Relaxed structures from a DFT study of B on C's site at the antiphase boundary on (110) in SiC (F-43m)

They can include metastable forms and reference structures, such as a clean host or a free molecule. Learned potentials proposed many of the starting structures, and made any amorphous part.

A guest at one site (BC175Si176, charge -1), relaxed in r2SCAN:
352
Lattice="6.1609 -8.7129 0 6.1609 8.7129 0 0 0 34.0665" pbc="T T T"
Si 4.622 -6.328 0.67
Si 7.7 -6.328 0.67
C 6.161 -5.238 0.665
Si 1.54 -1.972 0.673
Si 4.621 -1.973 0.671
Si 7.701 -1.973 0.671
Si 10.781 -1.972 0.673
C 3.08 -0.882 0.672
C 6.161 -0.882 0.673
C 9.241 -0.882 0.672
Si 4.62 2.385 0.673
Si 7.702 2.385 0.673
C 3.08 3.474 0.673
C 6.161 3.474 0.674
C 9.241 3.474 0.673
C 6.161 7.83 0.672
Si 6.161 -8.501 2.222
Si 6.161 -4.151 2.22
Si 3.082 -4.148 2.225
Si 9.239 -4.148 2.225
C 4.621 -3.061 2.195
C 7.7 -3.061 2.195
Si 3.077 0.212 2.222
Si 6.161 0.21 2.224
Si 9.244 0.212 2.222
C 1.54 1.299 2.195
C 4.62 1.298 2.201
C 7.701 1.298 2.201
C 10.782 1.299 2.195
Si 6.161 4.565 2.225
C 4.62 5.652 2.201
C 7.701 5.652 2.201
Si 4.626 -6.327 3.742
Si 7.696 -6.328 3.742
Si 1.54 -1.967 3.738
Si 4.617 -1.967 3.733
Si 7.705 -1.967 3.733
Si 10.782 -1.967 3.738
Si 4.618 2.385 3.743
Si 7.703 2.385 3.743
C 6.161 -5.239 3.753
C 3.081 -0.882 3.761
C 6.161 -0.882 3.766
C 9.241 -0.882 3.761
C 3.08 3.472 3.772
C 6.161 3.472 3.772
C 9.242 3.472 3.772
C 6.161 7.83 3.766
C 4.61 -3.045 5.23
C 7.712 -3.045 5.23
C 1.553 1.275 5.233
C 10.769 1.275 5.233
C 4.623 5.654 5.247
C 7.698 5.654 5.247
Si 6.161 -8.492 5.324
Si 3.083 -4.139 5.331
Si 6.161 -4.145 5.335
Si 9.238 -4.139 5.331
Si 3.081 0.206 5.326
Si 6.161 0.208 5.327
Si 9.241 0.206 5.326
C 4.622 1.29 5.251
C 7.699 1.29 5.251
Si 6.161 4.57 5.329
Si 4.588 -6.349 6.769
Si 7.733 -6.349 6.769
Si 1.539 -1.98 6.776
Si 4.624 -1.997 6.775
Si 7.697 -1.997 6.775
Si 10.782 -1.98 6.776
Si 4.627 2.375 6.778
Si 7.695 2.375 6.778
C 3.085 -0.897 6.913
C 6.161 -0.894 6.905
C 9.236 -0.897 6.913
C 3.117 3.472 6.902
C 6.161 3.463 6.905
C 9.205 3.471 6.902
C 6.161 7.828 6.903
B 6.161 -5.218 7.001
C 3.089 -0.222 8.409
C 6.161 -0.21 8.396
C 9.232 -0.222 8.409
C 3.08 4.154 8.391
C 6.16 4.152 8.393
C 9.241 4.154 8.391
C 6.161 8.525 8.385
C 6.161 -4.521 8.525
Si 4.636 -3.473 8.54
Si 7.685 -3.473 8.54
Si 1.561 0.893 8.511
Si 4.619 0.882 8.522
Si 7.702 0.882 8.522
Si 10.76 0.893 8.511
Si 4.618 5.247 8.521
Si 7.703 5.247 8.521
Si 6.16 -5.645 10.005
Si 3.082 -1.307 9.98
Si 6.161 -1.311 9.977
Si 9.239 -1.307 9.98
C 4.62 1.97 10.05
C 7.701 1.97 10.05
Si 3.077 3.053 9.966
Si 6.16 3.05 9.969
Si 9.244 3.053 9.967
Si 6.161 7.419 9.964
C 4.612 -2.38 10.068
C 7.709 -2.38 10.068
C 1.539 1.973 10.051
C 10.782 1.973 10.051
C 4.624 6.331 10.05
C 7.697 6.331 10.05
C 3.077 -0.203 11.535
C 6.16 -0.205 11.532
C 9.244 -0.203 11.535
C 6.16 4.149 11.528
C 3.081 4.15 11.53
C 9.24 4.15 11.53
C 6.16 8.509 11.529
C 6.16 -4.565 11.569
Si 4.622 -3.476 11.568
Si 7.699 -3.476 11.568
Si 1.539 0.884 11.558
Si 4.619 0.88 11.56
Si 7.702 0.88 11.56
Si 10.782 0.884 11.558
Si 4.621 5.238 11.557
Si 7.7 5.238 11.557
Si 6.16 -5.653 13.095
C 4.619 -2.384 13.106
C 7.702 -2.384 13.106
Si 3.08 -1.297 13.078
Si 6.16 -1.298 13.079
Si 9.241 -1.297 13.078
C 1.54 1.971 13.103
C 4.62 1.971 13.1
C 7.701 1.971 13.1
C 10.781 1.97 13.103
Si 3.079 3.058 13.076
Si 6.16 3.058 13.076
Si 9.242 3.058 13.076
C 4.621 6.327 13.098
C 7.7 6.327 13.098
Si 6.16 7.416 13.074
C 6.16 -4.562 14.641
Si 4.621 -3.472 14.633
Si 7.7 -3.473 14.633
C 3.08 -0.206 14.629
C 6.16 -0.206 14.629
C 9.241 -0.206 14.629
Si 1.54 0.883 14.629
Si 4.62 0.883 14.628
Si 7.701 0.883 14.628
Si 10.781 0.883 14.629
C 3.08 4.15 14.627
C 6.16 4.15 14.626
C 9.241 4.15 14.627
Si 4.62 5.24 14.627
Si 7.701 5.24 14.627
C 6.16 8.506 14.626
Si 6.16 -5.652 16.173
C 4.62 -2.384 16.174
C 7.701 -2.384 16.174
Si 3.08 -1.296 16.167
Si 6.16 -1.295 16.167
Si 9.241 -1.296 16.167
C 1.54 1.971 16.173
C 4.62 1.972 16.171
C 7.701 1.972 16.171
C 10.781 1.971 16.173
Si 3.08 3.061 16.166
Si 6.16 3.061 16.165
Si 9.241 3.061 16.166
C 4.62 6.328 16.17
C 7.701 6.328 16.17
Si 6.16 7.417 16.165
C 6.16 -4.562 17.72
Si 4.62 -3.472 17.706
Si 7.701 -3.472 17.706
C 3.08 -0.206 17.716
C 6.16 -0.205 17.716
C 9.241 -0.206 17.716
Si 1.54 0.884 17.705
Si 4.62 0.884 17.704
Si 7.701 0.884 17.704
Si 10.781 0.884 17.705
C 3.08 4.151 17.715
C 6.16 4.151 17.714
C 9.241 4.151 17.715
Si 4.62 5.241 17.703
Si 7.701 5.24 17.703
C 6.16 8.507 17.714
C 4.62 -2.384 19.243
C 7.701 -2.384 19.243
C 1.54 1.972 19.242
C 4.62 1.972 19.241
C 7.701 1.972 19.241
C 10.781 1.972 19.242
C 4.62 6.328 19.241
C 7.701 6.328 19.241
Si 6.16 -5.653 19.257
Si 3.08 -1.296 19.255
Si 6.16 -1.296 19.255
Si 9.241 -1.296 19.255
Si 3.08 3.06 19.255
Si 6.16 3.06 19.254
Si 9.241 3.06 19.255
Si 6.16 7.416 19.254
C 6.16 -4.56 20.812
Si 4.62 -3.473 20.773
Si 7.701 -3.473 20.773
C 3.08 -0.204 20.81
C 6.16 -0.203 20.81
C 9.241 -0.204 20.81
Si 1.54 0.883 20.772
Si 4.62 0.884 20.772
Si 7.701 0.884 20.772
Si 10.781 0.883 20.772
C 3.08 4.153 20.81
C 6.16 4.153 20.81
C 9.241 4.153 20.81
Si 4.62 5.24 20.772
Si 7.701 5.24 20.772
C 6.16 8.509 20.81
C 4.62 -2.382 22.287
C 7.701 -2.382 22.287
C 1.54 1.975 22.287
C 4.62 1.975 22.287
C 7.701 1.975 22.287
C 10.781 1.975 22.287
C 4.62 6.331 22.287
C 7.701 6.331 22.287
Si 6.16 -5.656 22.361
Si 3.08 -1.3 22.36
Si 6.16 -1.3 22.36
Si 9.241 -1.3 22.36
Si 3.08 3.057 22.36
Si 6.16 3.057 22.36
Si 9.241 3.057 22.36
Si 6.16 7.413 22.36
Si 4.62 -3.463 23.811
Si 7.701 -3.463 23.811
Si 1.54 0.893 23.811
Si 4.62 0.894 23.811
Si 7.701 0.894 23.811
Si 10.781 0.893 23.811
Si 4.62 5.25 23.811
Si 7.701 5.25 23.811
C 6.161 -4.557 23.941
C 3.08 -0.2 23.941
C 6.161 -0.2 23.941
C 9.241 -0.2 23.941
C 3.08 4.156 23.941
C 6.161 4.156 23.941
C 9.241 4.156 23.941
C 6.161 8.512 23.941
C 6.161 -5.245 25.427
C 3.08 -0.888 25.427
C 6.161 -0.888 25.427
C 9.241 -0.888 25.427
C 3.08 3.468 25.427
C 6.161 3.468 25.427
C 9.241 3.468 25.427
C 6.161 7.824 25.426
Si 4.621 -6.339 25.557
Si 7.701 -6.339 25.557
Si 1.54 -1.982 25.557
Si 4.62 -1.982 25.557
Si 7.701 -1.982 25.557
Si 10.781 -1.982 25.557
Si 4.62 2.374 25.558
Si 7.701 2.374 25.558
Si 6.161 -8.502 27.008
Si 3.08 -4.145 27.008
Si 6.161 -4.145 27.008
Si 9.241 -4.145 27.008
Si 3.08 0.211 27.008
Si 6.161 0.211 27.008
Si 9.241 0.211 27.008
Si 6.161 4.567 27.008
C 4.621 -3.063 27.08
C 7.701 -3.063 27.08
C 1.54 1.293 27.08
C 4.621 1.293 27.081
C 7.701 1.293 27.081
C 10.781 1.293 27.08
C 4.621 5.649 27.08
C 7.701 5.649 27.08
Si 4.621 -6.329 28.596
Si 7.701 -6.329 28.596
C 6.161 -5.242 28.556
Si 1.54 -1.972 28.596
Si 4.621 -1.972 28.596
Si 7.701 -1.972 28.596
Si 10.781 -1.972 28.596
C 3.08 -0.885 28.557
C 6.161 -0.885 28.557
C 9.241 -0.885 28.557
Si 4.62 2.384 28.596
Si 7.701 2.384 28.596
C 3.08 3.471 28.557
C 6.161 3.471 28.558
C 9.241 3.471 28.557
C 6.161 7.828 28.557
Si 6.161 -8.505 30.113
Si 3.08 -4.149 30.113
Si 6.161 -4.149 30.112
Si 9.241 -4.149 30.113
C 4.621 -3.06 30.125
C 7.701 -3.06 30.125
Si 3.08 0.208 30.113
Si 6.161 0.208 30.113
Si 9.241 0.208 30.113
C 1.54 1.296 30.125
C 4.62 1.296 30.126
C 7.701 1.296 30.126
C 10.782 1.296 30.125
Si 6.161 4.564 30.114
C 4.62 5.652 30.126
C 7.701 5.652 30.126
C 6.161 -5.239 31.649
Si 4.621 -6.329 31.663
Si 7.701 -6.329 31.663
Si 1.54 -1.973 31.664
Si 4.62 -1.972 31.663
Si 7.701 -1.972 31.663
Si 10.781 -1.973 31.664
C 3.08 -0.883 31.652
C 6.161 -0.883 31.652
C 9.241 -0.883 31.652
Si 4.62 2.384 31.665
Si 7.701 2.384 31.665
C 3.08 3.473 31.652
C 6.161 3.473 31.653
C 9.241 3.473 31.652
C 6.161 7.83 31.652
Si 6.161 -8.506 33.201
Si 3.081 -4.149 33.202
Si 6.161 -4.149 33.198
Si 9.241 -4.149 33.202
C 4.621 -3.06 33.194
C 7.701 -3.06 33.194
Si 3.08 0.207 33.201
Si 6.161 0.207 33.202
Si 9.242 0.207 33.201
C 1.54 1.296 33.194
C 4.62 1.296 33.196
C 7.701 1.296 33.196
C 10.781 1.296 33.194
Si 6.161 4.564 33.203
C 4.62 5.652 33.196
C 7.701 5.652 33.196

A guest at one site (BC175Si176, charge -1), relaxed in r2SCAN:
352
Lattice="6.1609 -8.7129 0 6.1609 8.7129 0 0 0 34.0665" pbc="T T T"
Si 4.623 -6.33 0.675
Si 7.701 -6.334 0.66
C 6.162 -5.241 0.668
Si 1.54 -1.971 0.673
Si 4.618 -1.971 0.67
Si 7.701 -1.972 0.673
Si 10.785 -1.971 0.67
C 3.08 -0.882 0.669
C 6.161 -0.883 0.674
C 9.242 -0.883 0.674
Si 4.618 2.382 0.675
Si 7.701 2.383 0.675
C 3.08 3.472 0.667
C 6.161 3.471 0.674
C 9.242 3.471 0.674
C 6.162 7.831 0.669
Si 6.167 -8.505 2.227
Si 3.081 -4.147 2.223
Si 6.157 -4.147 2.218
Si 9.246 -4.147 2.218
C 4.622 -3.062 2.191
C 7.701 -3.061 2.198
Si 3.075 0.208 2.227
Si 6.159 0.208 2.226
Si 9.244 0.208 2.227
C 1.54 1.298 2.17
C 4.62 1.295 2.204
C 7.701 1.295 2.204
C 10.783 1.295 2.204
Si 6.161 4.566 2.223
C 4.62 5.651 2.191
C 7.701 5.651 2.2
Si 4.625 -6.328 3.745
Si 7.701 -6.32 3.726
Si 1.54 -1.965 3.738
Si 4.622 -1.979 3.732
Si 7.701 -1.976 3.739
Si 10.78 -1.979 3.732
Si 4.617 2.385 3.745
Si 7.701 2.387 3.742
C 6.148 -5.222 3.757
C 3.097 -0.906 3.757
C 6.164 -0.889 3.772
C 9.239 -0.889 3.772
C 3.093 3.491 3.757
C 6.162 3.473 3.772
C 9.24 3.473 3.772
C 6.144 7.807 3.757
Si 6.141 -8.519 5.333
Si 6.161 -4.152 5.33
Si 9.242 -4.152 5.33
Si 3.081 -4.142 5.327
C 4.623 -3.064 5.251
C 7.701 -3.066 5.253
Si 3.101 0.193 5.333
Si 6.166 0.213 5.327
Si 9.236 0.213 5.327
B 1.54 1.281 5.263
C 4.65 1.29 5.253
C 7.701 1.291 5.252
C 10.752 1.29 5.253
Si 6.161 4.571 5.327
C 4.619 5.648 5.251
C 7.701 5.652 5.253
Si 4.628 -6.337 6.773
Si 7.701 -6.31 6.793
Si 1.54 -1.977 6.778
Si 4.631 -1.996 6.783
Si 7.701 -1.987 6.777
Si 10.772 -1.996 6.783
Si 4.614 2.376 6.773
Si 7.701 2.376 6.774
C 6.154 -5.225 6.936
C 3.102 -0.921 6.927
C 6.165 -0.893 6.909
C 9.237 -0.893 6.909
C 3.087 3.489 6.936
C 6.16 3.467 6.911
C 9.242 3.467 6.911
C 6.139 7.792 6.927
C 6.157 -4.55 8.419
C 3.08 -0.203 8.399
C 6.161 -0.203 8.396
C 9.241 -0.203 8.396
C 3.084 4.163 8.419
C 6.16 4.156 8.398
C 9.242 4.156 8.398
C 6.162 8.51 8.399
Si 4.626 -3.465 8.532
Si 7.701 -3.464 8.533
Si 1.54 0.91 8.518
Si 4.617 0.891 8.519
Si 7.701 0.891 8.521
Si 10.785 0.891 8.519
Si 4.615 5.248 8.532
Si 7.701 5.251 8.52
Si 6.164 -5.659 9.979
Si 3.077 -1.294 9.974
Si 6.159 -1.299 9.973
Si 9.243 -1.299 9.973
Si 3.077 3.054 9.979
Si 6.159 3.055 9.97
Si 9.243 3.055 9.97
Si 6.164 7.419 9.974
C 4.616 -2.376 10.058
C 7.701 -2.377 10.058
C 1.54 1.97 10.07
C 4.62 1.973 10.052
C 7.701 1.974 10.051
C 10.782 1.973 10.052
C 4.625 6.337 10.058
C 7.701 6.333 10.053
C 6.16 -4.559 11.536
C 3.08 -0.203 11.537
C 6.16 -0.202 11.532
C 9.242 -0.203 11.532
C 3.081 4.154 11.536
C 6.161 4.152 11.53
C 9.241 4.152 11.53
C 6.161 8.51 11.537
Si 4.62 -3.472 11.562
Si 7.701 -3.473 11.563
Si 1.54 0.883 11.569
Si 4.619 0.884 11.561
Si 7.701 0.884 11.56
Si 10.783 0.884 11.561
Si 4.621 5.241 11.562
Si 7.701 5.24 11.559
Si 6.161 -5.652 13.081
C 4.62 -2.384 13.102
C 7.701 -2.383 13.102
Si 3.08 -1.296 13.079
Si 6.161 -1.296 13.078
Si 9.242 -1.296 13.078
C 1.54 1.973 13.108
C 4.62 1.973 13.101
C 7.701 1.973 13.099
C 10.782 1.973 13.101
Si 3.08 3.061 13.081
Si 6.16 3.061 13.077
Si 9.242 3.061 13.077
C 4.621 6.329 13.102
C 7.701 6.328 13.1
Si 6.161 7.417 13.079
C 6.161 -4.561 14.63
Si 4.621 -3.471 14.63
Si 7.701 -3.471 14.63
C 3.08 -0.205 14.629
C 6.161 -0.204 14.627
C 9.241 -0.204 14.627
Si 1.54 0.885 14.633
Si 4.62 0.885 14.629
Si 7.701 0.885 14.629
Si 10.782 0.885 14.629
C 3.08 4.152 14.63
C 6.161 4.151 14.627
C 9.241 4.152 14.627
Si 4.62 5.241 14.63
Si 7.701 5.241 14.629
C 6.161 8.508 14.629
Si 6.161 -5.651 16.168
C 4.621 -2.383 16.172
C 7.701 -2.383 16.172
Si 3.08 -1.295 16.167
Si 6.161 -1.294 16.167
Si 9.241 -1.294 16.167
C 1.54 1.973 16.174
C 4.62 1.973 16.171
C 7.701 1.973 16.17
C 10.782 1.973 16.171
Si 3.08 3.062 16.168
Si 6.161 3.062 16.166
Si 9.241 3.062 16.166
C 4.621 6.329 16.172
C 7.701 6.329 16.171
Si 6.161 7.418 16.167
C 6.161 -4.561 17.715
Si 4.621 -3.471 17.705
Si 7.701 -3.471 17.705
C 3.08 -0.205 17.715
C 6.161 -0.205 17.714
C 9.241 -0.205 17.714
Si 1.54 0.885 17.706
Si 4.62 0.885 17.704
Si 7.701 0.885 17.704
Si 10.782 0.885 17.704
C 3.08 4.152 17.715
C 6.161 4.152 17.714
C 9.241 4.152 17.714
Si 4.621 5.241 17.705
Si 7.701 5.241 17.704
C 6.161 8.508 17.715
C 4.621 -2.384 19.241
C 7.701 -2.384 19.241
C 1.54 1.973 19.242
C 4.621 1.972 19.241
C 7.701 1.973 19.241
C 10.782 1.972 19.241
C 4.621 6.329 19.241
C 7.701 6.329 19.241
Si 6.161 -5.652 19.256
Si 3.08 -1.296 19.255
Si 6.161 -1.296 19.255
Si 9.241 -1.296 19.255
Si 3.08 3.061 19.256
Si 6.161 3.06 19.255
Si 9.241 3.061 19.255
Si 6.161 7.417 19.256
C 6.161 -4.56 20.809
Si 4.621 -3.473 20.772
Si 7.701 -3.473 20.772
C 3.08 -0.203 20.809
C 6.161 -0.203 20.809
C 9.241 -0.203 20.809
Si 1.54 0.884 20.773
Si 4.621 0.884 20.772
Si 7.701 0.884 20.772
Si 10.782 0.884 20.772
C 3.08 4.153 20.809
C 6.161 4.153 20.809
C 9.241 4.153 20.809
Si 4.621 5.24 20.772
Si 7.701 5.24 20.772
C 6.161 8.509 20.809
C 4.621 -2.382 22.286
C 7.701 -2.382 22.286
C 1.54 1.975 22.286
C 4.621 1.975 22.286
C 7.701 1.975 22.286
C 10.782 1.975 22.286
C 4.621 6.331 22.286
C 7.701 6.331 22.286
Si 6.161 -5.656 22.36
Si 3.08 -1.3 22.36
Si 6.161 -1.3 22.36
Si 9.241 -1.3 22.36
Si 3.08 3.057 22.36
Si 6.161 3.057 22.36
Si 9.241 3.057 22.36
Si 6.161 7.413 22.36
Si 4.621 -3.463 23.811
Si 7.701 -3.463 23.811
Si 1.54 0.893 23.81
Si 4.621 0.893 23.811
Si 7.701 0.893 23.811
Si 10.782 0.893 23.811
Si 4.621 5.25 23.811
Si 7.701 5.25 23.811
C 6.161 -4.557 23.94
C 3.08 -0.201 23.94
C 6.161 -0.201 23.94
C 9.241 -0.201 23.94
C 3.08 4.156 23.939
C 6.161 4.156 23.94
C 9.241 4.156 23.94
C 6.161 8.512 23.94
C 6.161 -5.245 25.425
C 3.081 -0.889 25.425
C 6.161 -0.889 25.426
C 9.241 -0.889 25.426
C 3.081 3.468 25.425
C 6.161 3.467 25.426
C 9.242 3.467 25.426
C 6.161 7.824 25.425
Si 4.621 -6.339 25.558
Si 7.701 -6.339 25.556
Si 1.54 -1.983 25.558
Si 4.621 -1.983 25.557
Si 7.701 -1.982 25.558
Si 10.782 -1.983 25.557
Si 4.621 2.374 25.558
Si 7.701 2.374 25.558
Si 6.161 -8.503 27.008
Si 3.081 -4.146 27.008
Si 6.161 -4.146 27.008
Si 9.242 -4.146 27.008
Si 3.081 0.21 27.008
Si 6.161 0.21 27.008
Si 9.242 0.21 27.009
Si 6.161 4.567 27.008
C 4.621 -3.064 27.079
C 7.701 -3.064 27.079
C 1.54 1.292 27.077
C 4.621 1.292 27.079
C 7.701 1.292 27.08
C 10.782 1.292 27.079
C 4.621 5.649 27.079
C 7.701 5.649 27.079
Si 4.621 -6.329 28.596
Si 7.701 -6.329 28.593
C 6.161 -5.242 28.555
Si 1.54 -1.973 28.596
Si 4.621 -1.973 28.596
Si 7.701 -1.973 28.596
Si 10.782 -1.973 28.596
C 3.081 -0.886 28.555
C 6.161 -0.886 28.556
C 9.242 -0.886 28.557
Si 4.621 2.383 28.596
Si 7.701 2.383 28.597
C 3.081 3.471 28.555
C 6.161 3.47 28.557
C 9.242 3.47 28.556
C 6.161 7.827 28.555
Si 6.162 -8.506 30.112
Si 3.081 -4.15 30.114
Si 6.161 -4.149 30.112
Si 9.242 -4.149 30.112
C 4.621 -3.061 30.124
C 7.701 -3.061 30.124
Si 3.08 0.207 30.112
Si 6.161 0.207 30.114
Si 9.242 0.207 30.114
C 1.54 1.295 30.119
C 4.621 1.295 30.125
C 7.701 1.295 30.126
C 10.782 1.295 30.125
Si 6.161 4.563 30.114
C 4.621 5.651 30.124
C 7.701 5.651 30.124
C 6.161 -5.24 31.649
C 3.081 -0.885 31.649
C 3.081 3.473 31.649
C 6.161 7.828 31.649
Si 4.622 -6.33 31.665
Si 7.701 -6.33 31.657
Si 1.54 -1.974 31.664
Si 4.62 -1.974 31.663
Si 7.701 -1.973 31.665
Si 10.782 -1.974 31.663
C 6.161 -0.884 31.652
C 9.242 -0.884 31.652
Si 4.62 2.383 31.665
Si 7.701 2.383 31.665
C 6.161 3.472 31.652
C 9.242 3.472 31.652
Si 6.163 -8.506 33.199
Si 3.081 -4.151 33.203
Si 6.161 -4.15 33.201
Si 9.242 -4.151 33.201
C 4.621 -3.061 33.193
C 7.701 -3.061 33.195
Si 3.079 0.207 33.2
Si 6.16 0.207 33.203
Si 9.242 0.207 33.203
C 1.54 1.296 33.181
C 4.62 1.295 33.196
C 7.701 1.295 33.197
C 10.782 1.295 33.196
Si 6.161 4.562 33.203
C 4.621 5.652 33.193
C 7.701 5.651 33.195
